Relaxed crystal structures

KSnI3 (R3c), relaxed in r2SCAN+rVV10:
{"group": "R3c", "cell": {"a": 8.436, "c": 21.408}, "sites": [["K", "6a", 0, 0, 0.295], ["Sn", "6a", 0, 0, 0.0033], ["I", "18b", 0.3974, 0.0064, 0.2476]]}

SnICl (Imma), relaxed in r2SCAN+rVV10:
{"group": "Imma", "cell": {"a": 6.299, "b": 5.577, "c": 12.663}, "sites": [["Sn", "4e", 0, 0.25, 0.1258], ["I", "4e", 0, 0.25, 0.3735], ["Cl", "4e", 0, 0.25, 0.8985]]}

SnI2 (C2/m), relaxed in r2SCAN+rVV10:
{"group": "C2/m", "cell": {"a": 14.218, "b": 4.447, "c": 10.927, "beta": 92.16}, "sites": [["Sn", "2a", 0, 0, 0], ["Sn", "4i", 0.2666, 0, 0.308], ["I", "4i", 0.921, 0, 0.269], ["I", "4i", 0.6472, 0, 0.0779], ["I", "4i", 0.6394, 0, 0.4393]]}

GaSn2I5 (I4/mcm), relaxed in r2SCAN+rVV10:
{"group": "I4/mcm", "cell": {"a": 8.671, "c": 15.14}, "sites": [["Ga", "4a", 0, 0, 0.25], ["Sn", "8h", 0.1689, 0.6689, 0], ["I", "4c", 0, 0, 0], ["I", "16l", 0.161, 0.661, 0.3566]]}

SnI2 (P42/mmc), relaxed in r2SCAN+rVV10:
{"group": "P4_2/mmc", "cell": {"a": 8.924, "c": 6.341}, "sites": [["Sn", "4j", 0.2713, 0, 0], ["I", "4l", 0.265, 0, 0.5], ["I", "4k", 0.2479, 0.5, 0.5]]}
